Relaxed structures: WSeS on HfNBr

In the stack, the two sheets are strained by up to about 3% to share a cell.

The stack (Br6Hf6N6S4Se4W4), relaxed in r2SCAN+rVV10:
30
Lattice="6.3591 0 0 -3.1796 5.5072 0 0 0 27.2495" pbc="T T F"
Br 4.241 0.001 7.04
Br 1.061 1.836 7.04
Br -2.118 3.672 7.04
Hf 0.001 0.001 8.996
Hf 3.181 1.836 8.995
Hf 0.001 3.672 8.996
N 2.121 0.001 9.407
N -1.058 1.836 9.407
N 2.121 3.672 9.407
N 0.001 0 11.12
N 3.182 1.837 11.118
N 0.001 3.672 11.12
Hf 2.121 0.001 11.534
Hf -1.059 1.836 11.533
Hf 2.121 3.671 11.533
Br 4.237 0.003 13.489
Br 1.067 1.835 13.483
Br -2.12 3.671 13.491
S 0.302 2.006 17.001
S 3.486 2.004 16.992
S -1.281 4.761 16.994
S 1.9 4.755 16.997
W 0.309 0.169 18.548
W 3.489 0.169 18.546
W -1.284 2.924 18.547
W 1.897 2.921 18.548
Se 0.308 2.006 20.272
Se 3.488 2.005 20.271
Se -1.28 4.76 20.271
Se 1.899 4.758 20.272
